Relaxed structures from a DFT study of the reaction N-Hf(NMe2)3* + NH3 + NH3 → N-Hf(NH2)(NMe2)2* + HNMe2 + NH3 (co-reactant's ligand exchange; following N-H* + Hf(NMe2)4 → N-Hf(NMe2)3* + HNMe2; the grafted Hf is bonded to one NH and one NH2 of the surface) on β-Si3N4(0001) with 6.0 NH2 and 6.0 NH per nm²

They can include metastable forms and reference structures, such as a clean host or a free molecule. Learned potentials proposed many of the starting structures, and made any amorphous part.

A slab (C6H68HfN74Si45), relaxed in r2SCAN+rVV10 with the first 60 atoms held:
194
Lattice="13.1581 0 0 -6.5791 11.3953 0 0 0 27.5" pbc="T T F"
H 10.907 0.976 6
H 6.859 1.361 6
H 1.971 1.461 6
H 4.328 4.775 6
H 0.28 5.159 6
H 8.55 5.26 6
H -2.251 8.573 6
H 6.859 8.958 6
H 1.971 9.058 6
H 4.546 1.866 6.36
H -0.657 2.727 6.36
H 9.269 3.005 6.359
H -2.033 5.664 6.36
H 5.922 6.525 6.36
H 2.689 6.803 6.359
H 4.546 9.463 6.36
H -0.657 10.323 6.36
H -3.89 10.602 6.359
N 8.772 0 7.197
Si 10.487 0.212 7.197
Si 7.731 1.379 7.197
Si 1.52 2.207 7.197
N -0.203 2.392 7.197
N 4.609 2.426 7.197
N 8.752 2.779 7.197
N 2.193 3.798 7.197
Si 3.908 4.011 7.197
Si 1.152 5.177 7.197
Si 8.099 6.006 7.197
N -1.97 6.225 7.197
N 6.376 6.191 7.197
N 2.173 6.577 7.197
N -4.386 7.597 7.197
Si -2.672 7.809 7.197
Si 7.731 8.975 7.197
Si 1.52 9.804 7.197
N -0.203 9.989 7.197
N 4.609 10.023 7.197
N -4.406 10.375 7.197
N 4.386 0 8.649
N 10.985 1.02 8.649
N 1.97 1.372 8.649
N 6.783 1.406 8.649
Si 5.059 1.591 8.649
Si -1.152 2.42 8.649
Si 9.251 3.586 8.649
N -2.193 3.799 8.649
N 4.406 4.818 8.649
N 0.203 5.205 8.649
N 8.549 5.171 8.649
Si -1.52 5.389 8.649
Si 5.427 6.218 8.649
Si 2.672 7.384 8.649
N 4.386 7.597 8.649
N -2.173 8.617 8.649
N 1.97 8.969 8.649
N 6.782 9.003 8.649
Si 5.059 9.188 8.649
Si -1.152 10.017 8.649
Si -3.908 11.183 8.649
N 8.773 0 10.131
Si 10.493 0.2 10.098
Si 7.738 1.39 10.102
Si 1.507 2.211 10.099
N -0.22 2.393 10.095
N 4.615 2.413 10.092
N 8.762 2.792 10.097
N 2.19 3.8 10.126
Si 3.91 3.999 10.1
Si 1.155 5.191 10.111
Si 8.085 6.007 10.101
N -1.963 6.21 10.095
N 6.361 6.191 10.095
N 2.178 6.592 10.095
N -4.387 7.597 10.132
Si -2.665 7.796 10.1
Si 7.737 8.988 10.102
Si 1.505 9.804 10.101
N -0.219 9.991 10.094
N 4.617 10.011 10.093
N -4.398 10.388 10.095
N 4.41 4.801 11.548
N 4.384 0.004 11.65
N 10.99 1.005 11.554
N 1.953 1.377 11.55
N 6.795 1.422 11.555
Si 5.074 1.593 11.556
Si -1.157 2.409 11.559
Si 9.249 3.601 11.557
N 0.218 5.227 11.572
N 8.534 5.175 11.558
Si -1.498 5.388 11.558
Si 5.411 6.203 11.554
Si 2.663 7.396 11.559
N 4.384 7.595 11.645
N -2.169 8.602 11.552
N 1.95 8.973 11.555
N 6.791 9.018 11.556
Si 5.071 9.179 11.553
Si -1.166 10.01 11.555
Si -3.913 11.201 11.555
N -2.19 3.799 11.664
N -0.148 2.414 12.946
N 4.579 2.466 12.937
N 8.752 2.726 12.942
N 6.415 6.208 12.939
N -2.046 6.251 12.937
N 2.176 6.53 12.945
N -0.163 10.017 12.936
N 4.55 10.042 12.933
N -4.414 10.327 12.937
Si 10.46 0.217 12.999
Si 7.714 1.365 13.022
Si 1.559 2.216 13.013
Si 3.9 4.034 13.02
Si 8.106 6.016 13.01
Si -2.692 7.838 13.015
Si 7.714 8.967 13.021
Si 1.53 9.805 13.016
Si 1.142 5.168 13.063
N 8.763 0.002 13.178
N 2.198 3.803 13.158
N 8.763 7.602 13.185
H 4.165 1.837 13.625
H 9.503 2.677 13.628
H -0.458 3.137 13.596
H -2.534 5.622 13.573
H 2.936 6.49 13.624
H 6.059 6.861 13.635
H 4.118 9.408 13.607
H -3.661 10.29 13.624
H -0.507 10.685 13.624
H -0.65 5.714 14.298
N 10.957 1.099 14.416
H 11.962 1.237 14.408
N 6.724 1.296 14.434
N 2.147 1.401 14.415
N 4.293 4.928 14.43
N 8.657 5.179 14.442
N -2.254 8.748 14.414
N 6.714 8.893 14.43
N 2.098 8.978 14.419
H 8.292 4.237 14.532
N 0.177 5.135 14.475
H 1.803 8.019 14.538
H 1.833 0.46 14.601
H 6.052 2.036 14.579
H -1.27 8.921 14.568
H 6.035 9.63 14.556
H 5.249 5.104 14.693
H 3.669 4.79 15.216
H 10.681 0.621 15.267
H 7.219 1.07 15.285
H 2.178 1.96 15.258
H 8.442 5.712 15.278
H -2.706 8.443 15.263
H 7.211 8.698 15.288
H 2.026 9.499 15.282
H 10.553 4.445 15.514
H 11.166 2.96 15.553
H -0.056 1.456 15.94
N -1.974 3.851 16.055
H 3.455 6.785 16.285
H -2.156 6.462 16.367
Hf 0.288 4.651 16.498
H 1.741 7.162 16.526
C 2.582 6.588 16.926
C 0.064 1.493 17.022
H 10.729 3.689 16.959
N 2.247 5.177 16.995
H 4.281 4.621 17.233
H 0.825 0.739 17.282
C -1.792 6.78 17.348
H -1.601 7.863 17.289
H 12.275 1.162 17.487
N 0.445 2.814 17.451
H 3.091 3.373 17.643
C 3.289 4.445 17.68
N -0.6 6.054 17.729
H 2.81 7 17.923
H -2.617 6.642 18.07
H 3.374 4.742 18.74
C 0.732 2.814 18.869
H -1.868 4.536 18.867
H 0.176 7.672 18.855
N 10.494 3.919 19.031
C -0.047 6.597 18.951
H 1.583 2.161 19.12
H 0.979 3.819 19.224
H 0.882 6.089 19.214
H -0.126 2.452 19.461
H 9.797 4.448 19.542
H 10.814 3.184 19.65
H -0.744 6.493 19.8

A slab (C6H68HfN74Si45), relaxed in r2SCAN+rVV10 with the first 60 atoms held:
194
Lattice="13.1581 0 0 -6.5791 11.3953 0 0 0 27.5" pbc="T T F"
H 10.907 0.976 6
H 6.859 1.361 6
H 1.971 1.461 6
H 4.328 4.775 6
H 0.28 5.159 6
H 8.55 5.26 6
H -2.251 8.573 6
H 6.859 8.958 6
H 1.971 9.058 6
H 4.546 1.866 6.36
H -0.657 2.727 6.36
H 9.269 3.005 6.359
H -2.033 5.664 6.36
H 5.922 6.525 6.36
H 2.689 6.803 6.359
H 4.546 9.463 6.36
H -0.657 10.323 6.36
H -3.89 10.602 6.359
N 8.772 0 7.197
Si 10.487 0.212 7.197
Si 7.731 1.379 7.197
Si 1.52 2.207 7.197
N -0.203 2.392 7.197
N 4.609 2.426 7.197
N 8.752 2.779 7.197
N 2.193 3.798 7.197
Si 3.908 4.011 7.197
Si 1.152 5.177 7.197
Si 8.099 6.006 7.197
N -1.97 6.225 7.197
N 6.376 6.191 7.197
N 2.173 6.577 7.197
N -4.386 7.597 7.197
Si -2.672 7.809 7.197
Si 7.731 8.975 7.197
Si 1.52 9.804 7.197
N -0.203 9.989 7.197
N 4.609 10.023 7.197
N -4.406 10.375 7.197
N 4.386 0 8.649
N 10.985 1.02 8.649
N 1.97 1.372 8.649
N 6.783 1.406 8.649
Si 5.059 1.591 8.649
Si -1.152 2.42 8.649
Si 9.251 3.586 8.649
N -2.193 3.799 8.649
N 4.406 4.818 8.649
N 0.203 5.205 8.649
N 8.549 5.171 8.649
Si -1.52 5.389 8.649
Si 5.427 6.218 8.649
Si 2.672 7.384 8.649
N 4.386 7.597 8.649
N -2.173 8.617 8.649
N 1.97 8.969 8.649
N 6.782 9.003 8.649
Si 5.059 9.188 8.649
Si -1.152 10.017 8.649
Si -3.908 11.183 8.649
N 8.772 0.001 10.132
Si 10.492 0.2 10.099
Si 7.736 1.391 10.103
Si 1.506 2.209 10.102
N -0.22 2.394 10.095
N 4.617 2.412 10.094
N 8.761 2.792 10.096
N 2.192 3.799 10.13
Si 3.913 3.998 10.102
Si 1.157 5.19 10.109
Si 8.084 6.007 10.1
N -1.962 6.211 10.095
N 6.36 6.188 10.095
N 2.179 6.592 10.092
N -4.386 7.596 10.132
Si -2.665 7.797 10.101
Si 7.739 8.988 10.102
Si 1.506 9.804 10.101
N -0.219 9.99 10.094
N 4.618 10.011 10.093
N -4.399 10.389 10.094
Si 5.075 9.176 11.549
N 4.384 0.001 11.645
N 10.992 1.004 11.556
N 1.945 1.376 11.557
N 6.795 1.424 11.559
Si 5.072 1.588 11.558
Si -1.163 2.413 11.555
Si 9.246 3.604 11.555
N 4.412 4.794 11.557
N 0.22 5.225 11.569
N 8.53 5.176 11.557
Si -1.497 5.388 11.555
Si 5.411 6.2 11.554
Si 2.668 7.4 11.552
N 4.387 7.593 11.637
N -2.17 8.602 11.553
N 1.952 8.975 11.556
N 6.795 9.019 11.556
Si -1.165 10.009 11.553
Si -3.914 11.2 11.556
N -2.194 3.802 11.658
N -0.161 2.43 12.939
N 4.554 2.447 12.939
N 8.752 2.726 12.939
N 6.416 6.219 12.937
N -2.039 6.256 12.927
N 2.194 6.523 12.931
N -0.159 10.023 12.932
N 4.551 10.033 12.93
N -4.402 10.32 12.937
Si 10.475 0.212 13.004
Si 7.719 1.362 13.024
Si 1.538 2.211 13.023
Si 3.891 4.022 13.024
Si 8.109 6.017 13.009
Si -2.689 7.836 13.017
Si 7.719 8.965 13.022
Si 1.533 9.807 13.018
Si 1.149 5.173 13.055
N 8.774 0.004 13.187
N 2.187 3.799 13.181
N 8.766 7.6 13.185
H 4.137 1.82 13.627
H 9.489 2.706 13.638
H -0.502 3.096 13.628
H -2.446 5.629 13.616
H 2.952 6.487 13.61
H 6.071 6.889 13.623
H 4.127 9.401 13.608
H -3.652 10.283 13.627
H -0.508 10.683 13.625
H -0.497 6.011 14.293
N 10.993 1.053 14.444
N 6.726 1.299 14.432
N 2.078 1.381 14.434
N 4.334 4.915 14.429
N 8.631 5.172 14.446
N -2.24 8.724 14.426
N 6.72 8.894 14.432
N 2.08 8.973 14.426
H 1.777 0.422 14.54
H 12.004 1.12 14.512
N 0.193 5.271 14.476
H 1.752 8.024 14.548
H 6.035 2.022 14.57
H 8.211 4.254 14.551
H 5.309 5.112 14.594
H -1.255 8.904 14.56
H 6.041 9.63 14.56
H 10.634 0.583 15.269
H 7.198 1.056 15.291
H 1.88 1.917 15.272
H 3.854 4.64 15.275
H 8.451 5.73 15.274
H -2.65 8.358 15.276
H 7.224 8.706 15.288
H 1.993 9.495 15.287
H 11.083 2.89 15.353
H 10.374 4.356 15.442
H 2.617 6.587 15.819
N -2.136 3.734 15.934
Hf -0.09 4.83 16.453
H 0.134 0.843 16.763
H 10.563 3.451 16.805
C 2.59 6.567 16.907
H -3.416 6.982 16.954
H 11.831 1.797 17.059
N 0.481 2.902 17.136
H -1.532 8.34 17.2
C -0.283 1.688 17.34
H 2.252 1.73 17.259
H 9.805 5.254 17.33
N -1.463 6.22 17.28
H 3.577 6.217 17.256
H 2.491 7.608 17.266
N 1.524 5.727 17.383
H 0.082 7.654 17.445
H 2.488 3.479 17.458
C -2.884 6.211 17.544
C 1.814 2.651 17.675
C -0.971 7.529 17.692
H -0.259 1.37 18.397
H -3.102 6.449 18.601
H 1.789 2.506 18.768
C 1.545 5.662 18.829
H -1.091 7.688 18.777
N 10.438 3.286 18.957
H -1.986 3.985 19.028
H 0.731 5.033 19.207
H 2.489 5.239 19.208
H 1.432 6.659 19.284
H 10.797 2.444 19.391
H 9.672 3.615 19.533

A slab (C6H68HfN74Si45), relaxed in r2SCAN+rVV10 with the first 60 atoms held:
194
Lattice="13.1581 0 0 -6.5791 11.3953 0 0 0 27.5" pbc="T T F"
H 10.907 0.976 6
H 6.859 1.361 6
H 1.971 1.461 6
H 4.328 4.775 6
H 0.28 5.159 6
H 8.55 5.26 6
H -2.251 8.573 6
H 6.859 8.958 6
H 1.971 9.058 6
H 4.546 1.866 6.36
H -0.657 2.727 6.36
H 9.269 3.005 6.359
H -2.033 5.664 6.36
H 5.922 6.525 6.36
H 2.689 6.803 6.359
H 4.546 9.463 6.36
H -0.657 10.323 6.36
H -3.89 10.602 6.359
N 8.772 0 7.197
Si 10.487 0.212 7.197
Si 7.731 1.379 7.197
Si 1.52 2.207 7.197
N -0.203 2.392 7.197
N 4.609 2.426 7.197
N 8.752 2.779 7.197
N 2.193 3.798 7.197
Si 3.908 4.011 7.197
Si 1.152 5.177 7.197
Si 8.099 6.006 7.197
N -1.97 6.225 7.197
N 6.376 6.191 7.197
N 2.173 6.577 7.197
N -4.386 7.597 7.197
Si -2.672 7.809 7.197
Si 7.731 8.975 7.197
Si 1.52 9.804 7.197
N -0.203 9.989 7.197
N 4.609 10.023 7.197
N -4.406 10.375 7.197
N 4.386 0 8.649
N 10.985 1.02 8.649
N 1.97 1.372 8.649
N 6.783 1.406 8.649
Si 5.059 1.591 8.649
Si -1.152 2.42 8.649
Si 9.251 3.586 8.649
N -2.193 3.799 8.649
N 4.406 4.818 8.649
N 0.203 5.205 8.649
N 8.549 5.171 8.649
Si -1.52 5.389 8.649
Si 5.427 6.218 8.649
Si 2.672 7.384 8.649
N 4.386 7.597 8.649
N -2.173 8.617 8.649
N 1.97 8.969 8.649
N 6.782 9.003 8.649
Si 5.059 9.188 8.649
Si -1.152 10.017 8.649
Si -3.908 11.183 8.649
N 8.773 -0.001 10.132
Si 10.494 0.2 10.099
Si 7.739 1.39 10.101
Si 1.508 2.215 10.098
N -0.22 2.394 10.096
N 4.614 2.412 10.093
N 8.762 2.792 10.096
N 2.19 3.802 10.123
Si 3.911 4 10.098
Si 1.155 5.193 10.113
Si 8.085 6.007 10.1
N -1.959 6.211 10.097
N 6.362 6.192 10.093
N 2.179 6.593 10.095
N -4.385 7.596 10.124
Si -2.665 7.796 10.1
Si 7.737 8.982 10.101
Si 1.505 9.804 10.102
N -0.221 9.989 10.096
N 4.618 10.011 10.095
N -4.4 10.387 10.097
N 4.413 4.8 11.543
Si -3.917 11.205 11.549
N 10.99 1.007 11.554
N 1.96 1.387 11.552
N 6.794 1.415 11.553
Si 5.074 1.59 11.554
Si -1.162 2.414 11.556
Si 9.245 3.607 11.556
N 0.222 5.228 11.579
N 8.534 5.179 11.554
Si -1.495 5.393 11.562
Si 5.416 6.202 11.553
Si 2.669 7.397 11.557
N 4.388 7.596 11.646
N -2.176 8.602 11.553
N 1.952 8.972 11.556
N 6.793 9.006 11.553
Si 5.076 9.18 11.555
Si -1.169 10.005 11.556
N 4.381 0.003 11.656
N -2.191 3.804 11.665
N -0.153 2.421 12.943
N 4.579 2.463 12.936
N 8.747 2.721 12.931
N 6.42 6.198 12.935
N -2.026 6.257 12.946
N 2.19 6.529 12.944
N -0.159 10.023 12.937
N 4.562 10.049 12.939
N -4.455 10.344 12.925
Si 10.463 0.221 13.002
Si 7.717 1.361 13.017
Si 1.549 2.226 13.01
Si 3.907 4.035 13.014
Si 8.112 6.008 13.021
Si -2.697 7.83 13.022
Si 7.709 8.958 13.025
Si 1.534 9.802 13.018
Si 1.152 5.173 13.07
N 2.205 3.803 13.154
N 8.761 7.604 13.161
N 2.186 11.393 13.183
H 4.211 1.833 13.644
H 9.475 2.711 13.64
H -0.464 3.141 13.597
H -2.522 5.627 13.577
H 2.958 6.48 13.613
H 6.048 6.823 13.646
H 4.139 9.415 13.616
H -0.491 10.704 13.618
H -3.945 10.636 13.747
H -0.615 5.732 14.35
N 10.954 1.112 14.42
N 6.724 1.293 14.434
H 11.958 1.261 14.407
N 4.302 4.929 14.417
N 8.679 5.178 14.424
N 2.094 8.968 14.424
N 2.07 1.399 14.452
N 0.22 5.159 14.506
H 1.82 7.999 14.515
N -2.174 8.554 14.505
H -1.186 8.785 14.491
N 6.748 8.893 14.45
H 6.087 2.061 14.591
H 8.29 4.259 14.583
H 6.056 9.599 14.642
H 1.522 0.599 14.739
H 5.256 5.094 14.69
H -2.668 9.387 14.796
H 2.177 2.03 15.239
H 3.659 4.805 15.195
H 10.689 0.621 15.268
H 7.232 1.063 15.277
H 8.721 5.73 15.283
H 7.183 8.519 15.28
H 1.977 9.471 15.293
H 11.137 3.069 15.554
H -2.537 4.603 15.555
H -0.348 1.513 16.144
N -1.946 3.949 16.073
H -3.141 7.465 16.111
H 0.034 7.697 16.19
Hf 0.357 4.693 16.537
H 3.92 6.397 16.638
H 2.271 7.004 16.583
N -3.527 6.827 16.813
N 2.408 4.926 16.925
H 10.732 3.793 16.955
H 4.333 4.034 17.014
C 2.919 6.278 17.08
C -0.113 1.57 17.206
H -2.708 6.436 17.273
C -0.214 7.631 17.253
H 0.664 0.812 17.405
H 2.974 2.96 17.388
H -1.137 8.21 17.403
C 3.344 3.981 17.497
H -4.009 7.391 17.504
N 0.327 2.891 17.563
N -0.381 6.249 17.655
H 12.149 1.252 17.77
H 0.587 8.13 17.823
H 2.995 6.571 18.141
H 3.515 4.165 18.571
C 0.753 2.928 18.948
C -0.728 6.155 19.058
H 1.552 2.2 19.154
H 1.142 3.916 19.211
H -0.913 5.118 19.349
H -1.639 6.73 19.287
H -0.077 2.7 19.637
H 0.067 6.55 19.711

A slab (C6H68HfN74Si45), relaxed in r2SCAN+rVV10 with the first 60 atoms held:
194
Lattice="13.1581 0 0 -6.5791 11.3953 0 0 0 27.5" pbc="T T F"
H 10.907 0.976 6
H 6.859 1.361 6
H 1.971 1.461 6
H 4.328 4.775 6
H 0.28 5.159 6
H 8.55 5.26 6
H -2.251 8.573 6
H 6.859 8.958 6
H 1.971 9.058 6
H 4.546 1.866 6.36
H -0.657 2.727 6.36
H 9.268 3.005 6.359
H -2.033 5.664 6.36
H 5.922 6.525 6.36
H 2.69 6.803 6.359
H 4.546 9.463 6.36
H -0.657 10.323 6.36
H -3.89 10.602 6.359
N 8.772 0 7.197
Si 10.487 0.212 7.197
Si 7.731 1.378 7.197
Si 1.52 2.207 7.197
N -0.203 2.392 7.197
N 4.609 2.426 7.197
N 8.752 2.779 7.197
N 2.193 3.798 7.197
Si 3.908 4.011 7.197
Si 1.152 5.177 7.197
Si 8.099 6.006 7.197
N -1.97 6.225 7.197
N 6.376 6.19 7.197
N 2.173 6.577 7.197
N -4.386 7.597 7.197
Si -2.672 7.809 7.197
Si 7.731 8.975 7.197
Si 1.52 9.804 7.197
N -0.203 9.989 7.197
N 4.609 10.023 7.197
N -4.406 10.375 7.197
N 4.386 0 8.649
N 10.985 1.02 8.649
N 1.97 1.372 8.649
N 6.782 1.406 8.649
Si 5.059 1.591 8.649
Si -1.152 2.42 8.649
Si 9.251 3.586 8.649
N -2.193 3.798 8.649
N 4.406 4.818 8.649
N 0.203 5.205 8.649
N 8.549 5.171 8.649
Si -1.52 5.39 8.649
Si 5.427 6.218 8.649
Si 2.672 7.384 8.649
N 4.386 7.597 8.649
N -2.173 8.617 8.649
N 1.97 8.969 8.649
N 6.782 9.003 8.649
Si 5.059 9.188 8.649
Si -1.152 10.017 8.649
Si -3.908 11.183 8.649
N 8.772 0.001 10.131
Si 10.494 0.202 10.103
Si 7.739 1.392 10.102
Si 1.505 2.21 10.1
N -0.22 2.396 10.096
N 4.618 2.414 10.093
N 8.761 2.794 10.097
N 2.192 3.8 10.129
Si 3.912 3.999 10.101
Si 1.155 5.189 10.111
Si 8.085 6.007 10.101
N -1.96 6.21 10.098
N 6.361 6.193 10.093
N 2.179 6.59 10.095
N -4.385 7.596 10.131
Si -2.663 7.796 10.103
Si 7.738 8.987 10.102
Si 1.505 9.806 10.099
N -0.219 9.988 10.094
N 4.617 10.011 10.094
N -4.399 10.387 10.094
N 1.95 1.376 11.548
N 10.992 1.003 11.559
N 6.796 1.421 11.556
Si 5.075 1.58 11.55
Si -1.162 2.41 11.56
Si 9.245 3.605 11.559
N 4.418 4.801 11.557
N 0.221 5.226 11.575
N 8.522 5.176 11.558
Si -1.498 5.387 11.563
Si 5.414 6.212 11.55
Si 2.667 7.399 11.553
N 4.384 7.599 11.643
N -2.166 8.595 11.559
N 1.951 8.973 11.553
N 6.794 9.017 11.556
Si 5.075 9.185 11.553
Si -1.166 10.004 11.554
Si -3.916 11.2 11.555
N -2.196 11.391 11.64
N -2.193 3.801 11.656
N -0.153 2.417 12.941
N 4.559 2.433 12.932
N 8.754 2.729 12.942
N -2.035 6.244 12.946
N 6.407 6.233 12.939
N 2.193 6.515 12.937
N -0.158 10.028 12.933
N 4.557 10.045 12.935
N -4.412 10.331 12.938
Si 10.483 0.226 13.023
Si 7.723 1.367 13.021
Si 1.545 2.208 13.014
Si 3.903 4.008 13.008
Si 8.101 6.015 13.017
Si -2.689 7.827 13.022
Si 7.721 8.968 13.021
Si 1.536 9.821 13.003
Si 1.149 5.156 13.059
N 8.776 0.006 13.183
N 2.205 3.795 13.164
N 8.764 7.601 13.181
H 4.115 1.801 13.599
H 9.511 2.682 13.623
H -0.503 3.06 13.649
H -2.513 5.613 13.591
H 2.942 6.51 13.625
H 6.082 6.931 13.609
H 4.163 9.413 13.629
H -3.671 10.307 13.637
H -0.497 10.708 13.614
N 10.922 1.111 14.437
N 6.724 1.292 14.429
N 2.132 1.415 14.424
H 5.393 5.078 14.448
N 8.648 5.182 14.421
H -0.572 5.806 14.373
H 1.658 8.015 14.42
N -2.246 8.727 14.428
N 2.06 8.946 14.409
N 6.718 8.894 14.429
N 4.41 4.821 14.469
N 0.222 5.172 14.504
H 11.893 1.33 14.601
H 6.036 2.02 14.553
H 8.355 4.227 14.562
H -1.265 8.935 14.551
H 6.067 9.652 14.575
H 1.791 0.493 14.65
H 2.126 2.03 15.231
H 4.255 4.187 15.249
H 10.465 0.804 15.285
H 7.219 1.096 15.288
H 8.629 5.713 15.28
H -2.65 8.377 15.287
H 7.216 8.671 15.28
H 1.855 9.443 15.268
H -2.141 4.55 15.513
H 3.219 5.837 15.804
H 2.249 7.111 16.036
H 10.264 3.091 16.125
H 0.357 7.903 16.248
C 10.837 3.982 16.426
N 2.472 6.195 16.41
Hf 0.536 4.785 16.514
H 2.345 1.276 17.14
H 0.63 1.718 17.073
N -1.082 3.63 17.091
H 10.186 4.59 17.078
H 4.016 2.846 17.21
N 1.96 3.359 17.208
H 2.845 6.371 17.348
C -0.006 7.797 17.272
H -0.96 8.345 17.317
C 1.588 1.982 17.518
H 3.687 4.548 17.576
N -0.191 6.407 17.631
C 3.311 3.537 17.707
H 0.692 8.336 17.941
H 11.43 1.823 17.993
C -1.368 2.832 18.258
H 1.528 1.806 18.604
H -2.039 6.755 18.615
H 3.381 3.306 18.784
C -1.044 6.318 18.799
H -0.487 2.714 18.889
H 10.999 3.291 18.873
H -1.181 5.282 19.104
H 1.549 6.395 19.075
N 2.508 6.5 19.409
H -0.624 6.866 19.661
H 2.727 5.663 19.936
H 2.52 7.271 20.066

A slab (C4H58HfN72Si45), relaxed in r2SCAN+rVV10 with the first 60 atoms held:
180
Lattice="13.1581 0 0 -6.5791 11.3953 0 0 0 27.5" pbc="T T F"
H 10.907 0.976 6
H 6.859 1.361 6
H 1.971 1.461 6
H 4.328 4.775 6
H 0.28 5.159 6
H 8.55 5.26 6
H -2.251 8.573 6
H 6.859 8.958 6
H 1.971 9.058 6
H 4.546 1.866 6.36
H -0.657 2.727 6.36
H 9.269 3.005 6.359
H -2.033 5.664 6.36
H 5.922 6.525 6.36
H 2.689 6.803 6.359
H 4.546 9.463 6.36
H -0.657 10.323 6.36
H -3.89 10.602 6.359
N 8.772 0 7.197
Si 10.487 0.212 7.197
Si 7.731 1.379 7.197
Si 1.52 2.207 7.197
N -0.203 2.392 7.197
N 4.609 2.426 7.197
N 8.752 2.779 7.197
N 2.193 3.798 7.197
Si 3.908 4.011 7.197
Si 1.152 5.177 7.197
Si 8.099 6.006 7.197
N -1.97 6.225 7.197
N 6.376 6.191 7.197
N 2.173 6.577 7.197
N -4.386 7.597 7.197
Si -2.672 7.809 7.197
Si 7.731 8.975 7.197
Si 1.52 9.804 7.197
N -0.203 9.989 7.197
N 4.609 10.023 7.197
N -4.406 10.375 7.197
N 4.386 0 8.649
N 10.985 1.02 8.649
N 1.97 1.372 8.649
N 6.783 1.406 8.649
Si 5.059 1.591 8.649
Si -1.152 2.42 8.649
Si 9.251 3.586 8.649
N -2.193 3.799 8.649
N 4.406 4.818 8.649
N 0.203 5.205 8.649
N 8.549 5.171 8.649
Si -1.52 5.389 8.649
Si 5.427 6.218 8.649
Si 2.672 7.384 8.649
N 4.386 7.597 8.649
N -2.173 8.617 8.649
N 1.97 8.969 8.649
N 6.782 9.003 8.649
Si 5.059 9.188 8.649
Si -1.152 10.017 8.649
Si -3.908 11.183 8.649
Si 10.491 0.198 10.1
Si 7.741 1.388 10.099
Si 1.508 2.213 10.092
N -0.217 2.387 10.092
N 4.612 2.413 10.097
N 8.757 2.795 10.096
N 2.192 3.801 10.13
Si 3.912 4.004 10.099
Si 1.157 5.193 10.108
Si 8.086 6.01 10.1
N -1.959 6.21 10.099
N 6.361 6.195 10.093
N 2.181 6.593 10.098
N -4.386 7.599 10.129
Si -2.665 7.795 10.103
Si 7.737 8.988 10.104
Si 1.507 9.804 10.102
N -0.218 9.986 10.094
N 4.62 10.01 10.096
N -4.399 10.391 10.098
N 2.193 11.394 10.123
N 1.973 1.384 11.545
Si 5.078 1.577 11.547
Si -1.172 2.402 11.545
N 4.403 4.814 11.545
N 10.977 1.005 11.552
N 6.796 1.403 11.552
Si 9.244 3.609 11.555
N 0.221 5.211 11.563
N 8.537 5.184 11.555
Si -1.495 5.385 11.565
Si 5.416 6.215 11.553
Si 2.664 7.401 11.564
N -2.171 8.598 11.558
N 1.953 8.977 11.557
N 6.799 9.026 11.562
Si 5.077 9.192 11.562
Si -1.161 9.997 11.553
Si -3.907 11.197 11.559
N -2.19 11.387 11.648
N -2.193 3.798 11.655
N 4.385 7.605 11.656
N -0.157 2.386 12.919
N 4.578 2.46 12.918
N 8.734 2.739 12.936
N 6.429 6.229 12.929
N -2.002 6.252 12.949
N 2.156 6.538 12.948
N -0.158 10.005 12.938
N 4.572 10.066 12.944
Si 10.475 0.239 13.027
Si 7.728 1.363 13.01
Si 1.537 2.238 12.974
Si 3.928 4.039 13.018
Si 8.123 6.021 13.017
Si -2.672 7.824 13.026
Si 7.726 8.975 13.029
Si 1.538 9.801 13.023
N -4.417 10.357 12.96
Si 1.13 5.172 13.055
N 2.218 3.807 13.181
N -4.38 7.613 13.182
N 2.186 11.393 13.172
H 9.495 2.685 13.615
H -0.523 3.034 13.614
H -2.413 5.624 13.638
H 6.08 6.894 13.618
H 4.166 9.432 13.631
H -3.664 10.305 13.646
H 2.894 6.516 13.651
H -0.544 10.618 13.65
H 4.731 1.937 13.769
N 10.839 1.15 14.435
N 4.384 4.897 14.425
N 8.684 5.195 14.426
N -2.235 8.727 14.44
N 6.729 8.897 14.436
N 2.094 8.987 14.438
N 6.746 1.35 14.453
N 0.286 4.96 14.512
H 5.356 5.139 14.54
N 1.849 1.573 14.574
H 8.391 4.241 14.572
H 1.773 8.048 14.625
H -1.245 8.849 14.604
H 6.056 9.633 14.591
H 1.401 0.671 14.712
H 11.753 1.457 14.739
H -0.513 5.556 14.68
H 2.837 1.439 14.76
H 6.412 2.252 14.768
H 7.199 0.882 15.227
H 10.249 0.962 15.232
H 3.974 4.491 15.265
H 8.657 5.731 15.282
H -2.689 8.387 15.278
H 7.204 8.634 15.287
H 2.132 9.544 15.279
Hf 1.097 3.633 15.952
H -0.119 6.644 16.359
H -0.049 1.155 16.515
N -0.191 2.154 16.575
H 4.761 2.327 16.649
H 3.229 1.436 16.767
N 3.012 3.537 16.82
C 3.755 2.329 17.109
H -0.949 2.332 17.22
H 4.669 4.798 17.257
H 3.079 5.578 17.328
N 0.432 4.913 17.412
C -0.096 6.255 17.377
C 3.612 4.649 17.536
H -1.117 6.306 17.791
H 0.518 6.943 17.982
H 3.91 2.207 18.193
H 3.597 4.482 18.624
H 0.971 3.463 18.84
C 0.512 4.452 18.785
H -0.485 4.385 19.25
H 1.109 5.137 19.407
